Relaxed structures: Fddd RuAl2(001) on F-43m AlP(100)

5 cells of RuAl2(001) on 6 of AlP(100), with [010] along [01-1]; the film is strained by −1.4% and −3.0% in the plane and +1.1% along its normal. The learned potential PET-MAD placed the film on the substrate, for up to three pairs of terminations. DFT then relaxed up to 6 Å on each side of the interface, with the rest of the substrate held and the rest of the film rigid, and the same atoms of each slab alone.

The interface (152 Al, 42 P and 55 Ru atoms), relaxed in r2SCAN+rVV10:
249
Lattice="0 7.7267 0 -11.59 -3.8633 0 0 0 56" pbc="T T F"
P -5.793 -0.013 6.616
P -9.656 3.85 6.616
P -1.929 3.85 6.616
Al -7.234 -0.001 8.308
Al -4.359 0.002 8.312
Al -11.097 3.862 8.308
Al -8.222 3.865 8.312
Al -3.37 3.862 8.308
Al -0.495 3.865 8.312
P -11.588 -1.932 9.58
P -7.73 -1.93 9.582
P -7.725 1.931 9.58
P -3.867 1.934 9.582
P -3.861 5.794 9.58
P -0.004 5.797 9.582
Al -9.658 -1.901 10.963
Al -9.657 1.899 10.958
Al -1.93 1.899 10.958
Al -5.795 1.963 10.963
Al -5.793 5.763 10.958
Al -1.932 5.826 10.963
P -9.659 0 12.338
P -5.794 -0.003 12.299
P -1.932 0 12.338
P -9.658 3.861 12.299
P -5.795 3.864 12.338
P -1.931 3.861 12.299
Al -7.727 0 13.68
Al -3.863 0 13.68
Al 0 0 13.68
Al -7.727 3.863 13.68
Al -3.863 3.863 13.68
Al 0 3.863 13.68
P -7.727 -1.932 15.046
P -7.727 1.932 15.046
P -3.863 1.932 15.046
P 0 1.932 15.046
P -3.863 5.795 15.046
P 0 5.795 15.046
Al -9.658 -1.932 16.412
Al -5.795 -1.932 16.412
Al -9.658 1.932 16.412
Al -5.795 1.932 16.412
Al -1.932 1.932 16.412
Al -1.932 5.795 16.412
P -9.658 0 17.778
P -5.795 0 17.778
P -1.932 0 17.778
P -9.658 3.863 17.778
P -5.795 3.863 17.778
P -1.932 3.863 17.778
Al -7.727 0 19.143
Al -3.863 0 19.143
Al 0 0 19.143
Al -7.727 3.863 19.143
Al -3.863 3.863 19.143
Al 0 3.863 19.143
P -11.572 -1.942 20.476
P -7.725 -1.932 20.515
P -7.725 1.932 20.495
P -3.874 1.909 20.545
P -11.577 1.955 20.545
P -3.879 5.806 20.476
Al -9.674 -1.982 21.866
Al -5.776 -1.884 21.867
Al -5.844 1.88 21.909
Al -1.881 1.882 21.858
Al -9.607 1.982 21.909
Al -1.98 5.847 21.858
P -1.931 3.864 23.121
P -9.685 -0.027 23.158
P -5.763 3.888 23.159
P -1.928 0.001 23.297
P -5.872 -0.035 23.363
P -9.578 3.897 23.364
Al -3.836 3.712 24.521
Al -0.024 4.016 24.516
Al -7.927 -0.206 24.687
Al -3.942 0.509 24.71
Al -11.507 3.353 24.711
Al -7.521 4.063 24.687
P -0.671 1.832 25.41
P -3.188 5.901 25.406
P -7.718 1.929 25.654
Al -11.147 1.443 26.76
Al -4.288 2.412 26.764
Al -8.894 -2.409 27.028
Al -6.542 -1.461 27.03
Ru -1.921 3.854 27.126
Ru -11.282 -3.73 27.188
Al -11.13 -1.114 27.229
Ru -4.157 -0.141 27.189
Ru -8.778 0.078 27.174
Ru -6.66 3.779 27.173
Al -4.303 4.968 27.226
Al -6.354 1.066 27.273
Al -1.978 1.302 27.255
Al -9.084 2.791 27.273
Al -1.87 6.41 27.25
Al -3.11 3.193 29.273
Al -0.735 4.525 29.271
Al -10.007 -3.184 29.36
Ru -7.718 -1.935 29.372
Al -5.431 -0.687 29.362
Al -10.001 -0.572 29.431
Al -7.707 0.626 29.411
Al -3.105 0.557 29.44
Ru -5.382 1.893 29.388
Ru -10.055 1.963 29.388
Ru -0.756 1.978 29.389
Al -7.729 3.23 29.412
Al -5.434 4.428 29.428
Ru -3.091 5.739 29.388
Al -0.743 7.16 29.438
Al -11.198 -2.537 31.598
Al -8.872 -1.317 31.616
Al -4.237 -1.333 31.6
Ru -11.198 0.011 31.6
Ru -6.555 -0.012 31.604
Ru -1.923 -0.004 31.612
Al -8.883 1.319 31.606
Al -4.243 1.305 31.624
Al -6.553 2.537 31.608
Al -11.193 2.552 31.625
Al -1.939 2.561 31.579
Ru -4.239 3.845 31.6
Ru -8.882 3.868 31.604
Al -6.563 5.173 31.613
Al -1.906 5.158 31.576
Ru -10.038 -1.935 33.82
Al -7.719 -0.621 33.822
Al -3.083 -0.621 33.822
Al -10.034 0.616 33.818
Al -5.398 0.616 33.818
Al -0.762 0.616 33.818
Ru -7.72 1.928 33.82
Ru -3.084 1.928 33.82
Al -10.037 3.242 33.822
Al -5.401 3.242 33.822
Al -0.765 3.242 33.822
Al -7.716 4.479 33.818
Al -3.08 4.479 33.818
Ru -5.402 5.792 33.82
Ru -0.766 5.792 33.82
Al -8.877 -2.552 36.036
Al -11.194 -1.315 36.039
Al -6.558 -1.315 36.039
Ru -8.878 -0.003 36.038
Ru -4.242 -0.003 36.038
Al -11.195 1.311 36.036
Al -6.559 1.311 36.036
Al -1.923 1.311 36.036
Al -8.876 2.548 36.039
Al -4.24 2.548 36.039
Ru -11.196 3.861 36.038
Ru -6.56 3.861 36.038
Ru -1.924 3.861 36.038
Al -4.242 5.175 36.036
Al -1.922 6.412 36.039
Al -10.034 -3.247 38.254
Ru -7.72 -1.935 38.256
Al -10.037 -0.621 38.258
Al -5.401 -0.621 38.258
Al -7.716 0.616 38.254
Al -3.08 0.616 38.254
Ru -10.038 1.928 38.256
Ru -5.402 1.928 38.256
Ru -0.766 1.928 38.256
Al -7.719 3.242 38.258
Al -3.083 3.242 38.258
Al -5.398 4.479 38.254
Al -0.762 4.479 38.254
Ru -3.084 5.792 38.256
Al -0.765 7.106 38.258
Al -11.195 -2.552 40.472
Al -8.876 -1.315 40.475
Al -4.24 -1.315 40.475
Ru -11.196 -0.002 40.474
Ru -6.56 -0.002 40.474
Ru -1.924 -0.002 40.474
Al -8.877 1.311 40.472
Al -4.242 1.311 40.472
Al -11.194 2.548 40.475
Al -6.558 2.548 40.475
Al -1.922 2.548 40.475
Ru -8.878 3.861 40.474
Ru -4.242 3.861 40.474
Al -6.559 5.175 40.472
Al -1.923 5.175 40.472
Ru -10.038 -1.935 42.692
Al -7.719 -0.621 42.694
Al -3.083 -0.621 42.694
Al -10.034 0.616 42.69
Al -5.398 0.616 42.69
Al -0.762 0.616 42.69
Ru -7.72 1.928 42.692
Ru -3.084 1.928 42.692
Al -10.037 3.242 42.694
Al -5.401 3.242 42.694
Al -0.765 3.242 42.694
Al -7.716 4.479 42.69
Al -3.08 4.479 42.69
Ru -5.402 5.792 42.692
Ru -0.766 5.792 42.692
Al -8.881 -2.554 44.905
Al -11.191 -1.314 44.908
Al -6.555 -1.314 44.908
Ru -8.879 -0.003 44.872
Ru -4.243 -0.003 44.872
Al -11.199 1.309 44.905
Al -6.563 1.309 44.905
Al -1.927 1.309 44.905
Al -8.873 2.549 44.908
Al -4.237 2.549 44.908
Ru -11.197 3.86 44.872
Ru -6.561 3.86 44.872
Ru -1.925 3.86 44.872
Al -4.245 5.172 44.905
Al -1.919 6.412 44.908
Al -10.045 -3.247 47.132
Ru -7.717 -1.938 47.053
Al -10.023 -0.629 47.136
Al -5.387 -0.629 47.136
Al -7.727 0.617 47.132
Al -3.091 0.617 47.132
Ru -10.035 1.926 47.053
Ru -5.399 1.926 47.053
Ru -0.763 1.926 47.053
Al -7.705 3.234 47.136
Al -3.069 3.234 47.136
Al -5.409 4.48 47.132
Al -0.773 4.48 47.132
Ru -3.081 5.789 47.053
Al -0.751 7.098 47.136
Ru -11.189 -0.003 49.217
Ru -6.553 -0.003 49.217
Ru -1.917 -0.003 49.217
Ru -8.871 3.86 49.217
Ru -4.235 3.86 49.217
Al -11.219 -2.558 49.439
Al -8.845 -1.308 49.442
Al -4.209 -1.308 49.442
Al -8.901 1.305 49.439
Al -4.265 1.305 49.439
Al -11.163 2.555 49.442
Al -6.527 2.555 49.442
Al -1.891 2.555 49.442
Al -6.583 5.168 49.439
Al -1.947 5.168 49.439

The strained slab of Fddd RuAl2(001) alone (110 Al and 55 Ru atoms), relaxed in r2SCAN+rVV10:
165
Lattice="0 7.7267 0 -11.59 -3.8633 0 0 0 35.84" pbc="T T F"
Al -8.848 -2.566 6.756
Al -11.22 -1.302 6.757
Al -6.584 -1.302 6.757
Al -11.166 1.297 6.756
Al -6.53 1.297 6.756
Al -1.894 1.297 6.756
Al -8.902 2.562 6.757
Al -4.266 2.562 6.757
Al -4.212 5.161 6.756
Al -1.948 6.425 6.757
Ru -8.876 -0.002 6.902
Ru -4.239 -0.002 6.902
Ru -11.194 3.861 6.902
Ru -6.557 3.861 6.902
Ru -1.921 3.861 6.902
Al -10.024 -3.244 9.031
Al -10.045 -0.623 9.033
Al -5.409 -0.623 9.033
Al -7.706 0.619 9.031
Al -3.07 0.619 9.031
Al -7.727 3.241 9.033
Al -3.091 3.241 9.033
Al -5.388 4.482 9.031
Al -0.751 4.482 9.031
Al -0.773 7.104 9.033
Ru -7.717 -1.933 9.067
Ru -10.035 1.93 9.067
Ru -5.399 1.93 9.067
Ru -0.763 1.93 9.067
Ru -3.081 5.793 9.067
Al -11.193 -2.55 11.26
Al -8.875 -1.316 11.262
Al -4.239 -1.316 11.262
Ru -11.194 -0.001 11.276
Ru -6.558 -0.001 11.276
Ru -1.922 -0.001 11.276
Al -8.875 1.314 11.26
Al -4.239 1.314 11.26
Al -11.193 2.548 11.262
Al -6.557 2.548 11.262
Al -1.921 2.548 11.262
Ru -8.876 3.862 11.276
Ru -4.24 3.862 11.276
Al -6.557 5.177 11.26
Al -1.921 5.177 11.26
Ru -10.036 -1.933 13.483
Al -7.717 -0.619 13.485
Al -3.081 -0.619 13.485
Al -10.032 0.618 13.482
Al -5.396 0.618 13.482
Al -0.76 0.619 13.482
Ru -7.718 1.931 13.483
Ru -3.082 1.931 13.483
Al -10.035 3.245 13.485
Al -5.399 3.245 13.485
Al -0.763 3.245 13.485
Al -7.714 4.482 13.482
Al -3.078 4.482 13.482
Ru -5.4 5.794 13.483
Ru -0.764 5.794 13.483
Al -8.876 -2.55 15.699
Al -11.192 -1.313 15.703
Al -6.556 -1.313 15.703
Ru -8.876 0 15.702
Ru -4.24 0 15.702
Al -11.194 1.314 15.699
Al -6.558 1.314 15.699
Al -1.922 1.314 15.699
Al -8.874 2.551 15.703
Al -4.238 2.551 15.703
Ru -11.194 3.863 15.702
Ru -6.558 3.863 15.702
Ru -1.922 3.863 15.702
Al -4.24 5.177 15.699
Al -1.92 6.414 15.703
Al -10.032 -3.245 17.918
Ru -7.718 -1.933 17.92
Al -10.035 -0.619 17.922
Al -5.399 -0.619 17.922
Al -7.714 0.618 17.918
Al -3.078 0.619 17.918
Ru -10.036 1.931 17.92
Ru -5.4 1.931 17.92
Ru -0.764 1.931 17.92
Al -7.717 3.245 17.922
Al -3.081 3.245 17.922
Al -5.396 4.482 17.918
Al -0.76 4.482 17.918
Ru -3.082 5.794 17.92
Al -0.763 7.108 17.922
Al -11.194 -2.55 20.135
Al -8.874 -1.313 20.139
Al -4.238 -1.313 20.139
Ru -11.194 0 20.138
Ru -6.558 0 20.138
Ru -1.922 0 20.138
Al -8.876 1.314 20.135
Al -4.24 1.314 20.135
Al -11.192 2.551 20.139
Al -6.556 2.551 20.139
Al -1.92 2.551 20.139
Ru -8.876 3.863 20.138
Ru -4.24 3.863 20.138
Al -6.558 5.177 20.135
Al -1.922 5.177 20.135
Ru -10.036 -1.933 22.356
Al -7.717 -0.619 22.358
Al -3.081 -0.619 22.358
Al -10.032 0.618 22.354
Al -5.396 0.618 22.354
Al -0.76 0.619 22.354
Ru -7.718 1.931 22.356
Ru -3.082 1.931 22.356
Al -10.035 3.245 22.358
Al -5.399 3.245 22.358
Al -0.763 3.245 22.358
Al -7.714 4.482 22.354
Al -3.078 4.482 22.354
Ru -5.4 5.794 22.356
Ru -0.764 5.794 22.356
Ru -8.877 -0.001 24.536
Ru -4.241 -0.001 24.536
Ru -11.195 3.862 24.536
Ru -6.559 3.862 24.536
Ru -1.923 3.862 24.536
Al -8.879 -2.552 24.568
Al -11.189 -1.312 24.572
Al -6.553 -1.312 24.572
Al -11.197 1.312 24.568
Al -6.561 1.311 24.568
Al -1.925 1.312 24.568
Al -8.871 2.552 24.572
Al -4.235 2.552 24.572
Al -4.243 5.175 24.568
Al -1.917 6.415 24.572
Ru -7.715 -1.935 26.716
Ru -10.033 1.928 26.716
Ru -5.397 1.928 26.716
Ru -0.761 1.928 26.716
Ru -3.079 5.792 26.716
Al -10.043 -3.244 26.796
Al -10.021 -0.626 26.799
Al -5.385 -0.626 26.799
Al -7.725 0.619 26.796
Al -3.089 0.619 26.796
Al -7.703 3.237 26.799
Al -3.067 3.237 26.799
Al -5.407 4.482 26.796
Al -0.771 4.482 26.796
Al -0.749 7.1 26.799
Ru -11.187 -0.001 28.881
Ru -6.551 -0.001 28.881
Ru -1.915 -0.001 28.881
Ru -8.869 3.863 28.881
Ru -4.233 3.863 28.881
Al -11.217 -2.556 29.103
Al -8.843 -1.306 29.105
Al -4.207 -1.306 29.105
Al -8.899 1.307 29.103
Al -4.263 1.307 29.103
Al -11.161 2.558 29.105
Al -6.525 2.558 29.105
Al -1.889 2.558 29.105
Al -6.581 5.171 29.103
Al -1.945 5.171 29.103

The interface (152 Al, 42 P and 55 Ru atoms), relaxed in r2SCAN+rVV10:
249
Lattice="0 7.7267 0 -11.59 -3.8633 0 0 0 56" pbc="T T F"
Al -9.655 -1.929 7.396
P -5.792 -0.247 7.368
P -9.658 0.253 7.369
P -1.931 0.253 7.369
Al -5.791 1.935 7.396
P -9.656 3.616 7.368
P -1.929 3.616 7.368
P -5.794 4.116 7.369
Al -1.928 5.798 7.396
Al -11.589 -3.863 8.776
Al -7.725 0 8.776
Al -3.864 -0.003 8.779
Al -7.727 3.86 8.779
Al -3.862 3.863 8.776
Al 0 3.86 8.779
P -11.572 -1.934 10.169
P -7.743 -1.933 10.167
P -7.709 1.929 10.169
P -3.88 1.931 10.167
P -3.846 5.792 10.169
P -0.017 5.794 10.167
Al -9.655 -1.931 11.544
Al -9.658 1.931 11.519
Al -5.792 1.932 11.544
Al -1.932 1.931 11.519
Al -5.795 5.794 11.519
Al -1.929 5.796 11.544
P -9.658 0 12.896
P -5.795 0 12.896
P -1.932 0 12.896
P -9.658 3.863 12.896
P -5.795 3.863 12.896
P -1.932 3.863 12.896
Al -7.727 0 14.262
Al -3.863 0 14.262
Al 0 0 14.262
Al -7.727 3.863 14.262
Al -3.863 3.863 14.262
Al 0 3.863 14.262
P -7.727 -1.932 15.628
P -7.727 1.932 15.628
P -3.863 1.932 15.628
P 0 1.932 15.628
P -3.863 5.795 15.628
P 0 5.795 15.628
Al -9.658 -1.932 16.994
Al -5.795 -1.932 16.994
Al -9.658 1.932 16.994
Al -5.795 1.932 16.994
Al -1.932 1.932 16.994
Al -1.932 5.795 16.994
P -9.658 0 18.359
P -5.795 0 18.359
P -1.932 0 18.359
P -9.658 3.863 18.359
P -5.795 3.863 18.359
P -1.932 3.863 18.359
Al -3.885 0.015 19.713
Al -7.704 3.883 19.71
Al -0.001 3.897 19.697
Al 0 7.661 19.67
Al -7.714 0.034 19.769
Al -3.876 3.887 19.773
P -0.002 1.893 20.911
P -7.663 -1.949 21.103
P -3.922 1.903 21.119
P -7.677 2.018 21.143
P -0.001 5.796 21.108
P -3.914 5.873 21.143
Al -9.719 -1.995 22.284
Al -1.862 1.835 22.303
Al -9.632 1.985 22.479
Al -1.962 5.812 22.476
Al -5.803 -1.766 22.617
Al -5.793 2.103 22.622
P -9.451 -0.096 23.54
P -2.115 3.737 23.557
P -1.585 0.012 23.878
P -10.02 3.935 23.856
P -6.043 0.197 24.103
P -5.544 4.064 24.101
Al -3.753 0.455 24.329
Al -7.839 4.268 24.321
Al -11.579 0.21 24.352
Al -9.326 -0.715 25.947
Al -2.39 3.136 25.96
Ru -2.313 0.534 26.348
Ru -9.298 4.401 26.338
Al -0.029 6.938 26.272
Ru -6.895 0.549 26.434
Ru -4.728 4.371 26.447
Al -7.013 -1.987 26.516
Al -4.686 -0.856 26.464
Al -9.26 1.811 26.465
Al -4.603 1.844 26.534
Al -0.007 1.911 26.479
Al -6.968 3.039 26.485
Al -2.284 5.661 26.462
Ru -11.575 0.592 26.636
Al -8.208 -0.127 28.528
Al -10.495 3.773 28.597
Al -1.26 3.763 28.607
Ru -10.449 -1.417 28.677
Ru -5.828 -1.402 28.679
Al -3.497 -0.059 28.661
Al -5.847 1.133 28.697
Al -10.465 1.162 28.747
Al -1.189 1.161 28.677
Ru -8.131 2.461 28.669
Ru -3.502 2.467 28.674
Al -5.824 3.78 28.676
Al -8.177 4.991 28.71
Al -3.52 5.038 28.679
Ru -1.207 6.366 28.683
Al -9.319 -2.002 30.898
Al -7.012 -0.755 30.852
Al -2.361 -0.768 30.881
Ru -9.298 0.54 30.885
Ru -4.675 0.539 30.886
Ru -0.03 0.545 30.887
Al -6.994 1.864 30.899
Al -2.35 1.857 30.888
Al -9.32 3.096 30.862
Al -4.664 3.086 30.883
Al -0.042 3.103 30.854
Ru -6.982 4.405 30.886
Ru -2.353 4.406 30.883
Al -4.679 5.72 30.898
Al -0.051 5.734 30.905
Al -10.466 -2.704 33.097
Ru -8.152 -1.392 33.099
Al -10.469 -0.078 33.101
Al -5.833 -0.078 33.101
Al -1.197 -0.078 33.101
Al -8.148 1.159 33.097
Al -3.512 1.159 33.097
Ru -10.47 2.472 33.099
Ru -5.834 2.472 33.099
Ru -1.198 2.472 33.099
Al -8.151 3.786 33.101
Al -3.515 3.786 33.101
Al -5.83 5.023 33.097
Al -1.194 5.023 33.097
Ru -3.516 6.335 33.099
Al -6.992 -2.009 35.315
Al -9.308 -0.772 35.319
Al -4.672 -0.772 35.319
Ru -6.992 0.541 35.317
Ru -2.356 0.541 35.317
Al -9.31 1.855 35.315
Al -4.674 1.855 35.315
Al -0.038 1.855 35.315
Al -6.99 3.092 35.319
Al -2.354 3.092 35.319
Ru -9.31 4.404 35.317
Ru -4.674 4.404 35.317
Ru -0.038 4.404 35.317
Al -2.356 5.718 35.315
Al -0.036 6.955 35.319
Al -8.148 -2.704 37.533
Ru -10.47 -1.392 37.535
Ru -5.834 -1.392 37.535
Al -8.151 -0.078 37.537
Al -3.515 -0.078 37.537
Al -10.466 1.159 37.533
Al -5.83 1.159 37.533
Al -1.194 1.159 37.533
Ru -8.152 2.472 37.535
Ru -3.516 2.472 37.535
Al -10.469 3.786 37.537
Al -5.833 3.786 37.537
Al -1.197 3.786 37.537
Al -3.512 5.023 37.533
Ru -1.198 6.335 37.535
Al -9.31 -2.009 39.751
Al -6.99 -0.772 39.755
Al -2.354 -0.772 39.755
Ru -9.31 0.541 39.753
Ru -4.674 0.541 39.753
Ru -0.038 0.541 39.753
Al -6.992 1.855 39.751
Al -2.356 1.855 39.751
Al -9.308 3.092 39.755
Al -4.672 3.092 39.755
Al -0.036 3.092 39.755
Ru -6.992 4.404 39.753
Ru -2.356 4.404 39.753
Al -4.674 5.718 39.751
Al -0.038 5.718 39.751
Al -10.466 -2.704 41.969
Ru -8.152 -1.392 41.971
Al -10.469 -0.078 41.973
Al -5.833 -0.078 41.973
Al -1.197 -0.078 41.973
Al -8.148 1.159 41.969
Al -3.512 1.159 41.969
Ru -10.47 2.472 41.971
Ru -5.834 2.472 41.971
Ru -1.198 2.472 41.971
Al -8.151 3.786 41.973
Al -3.515 3.786 41.973
Al -5.83 5.023 41.969
Al -1.194 5.023 41.969
Ru -3.516 6.335 41.971
Al -6.995 -2.011 44.184
Al -9.305 -0.771 44.188
Al -4.669 -0.771 44.188
Ru -6.993 0.54 44.151
Ru -2.357 0.54 44.151
Al -9.313 1.852 44.184
Al -4.677 1.852 44.184
Al -0.041 1.852 44.184
Al -6.987 3.093 44.188
Al -2.351 3.093 44.188
Ru -9.311 4.403 44.151
Ru -4.675 4.403 44.151
Ru -0.039 4.403 44.151
Al -2.359 5.716 44.184
Al -0.033 6.956 44.188
Ru -10.467 -1.394 46.332
Ru -5.831 -1.394 46.332
Ru -8.149 2.469 46.332
Ru -3.513 2.469 46.332
Ru -1.195 6.332 46.332
Al -8.159 -2.703 46.411
Al -8.137 -0.086 46.415
Al -3.501 -0.086 46.415
Al -10.477 1.16 46.411
Al -5.841 1.16 46.411
Al -1.205 1.16 46.411
Al -10.455 3.778 46.415
Al -5.819 3.778 46.415
Al -1.183 3.778 46.415
Al -3.523 5.023 46.411
Ru -9.303 0.54 48.496
Ru -4.667 0.54 48.496
Ru -0.031 0.54 48.496
Ru -6.985 4.404 48.496
Ru -2.349 4.404 48.496
Al -9.333 -2.015 48.719
Al -6.959 -0.765 48.721
Al -2.323 -0.765 48.721
Al -7.015 1.848 48.719
Al -2.379 1.848 48.719
Al -9.277 3.099 48.721
Al -4.641 3.099 48.721
Al -0.005 3.099 48.721
Al -4.697 5.712 48.719
Al -0.061 5.712 48.719
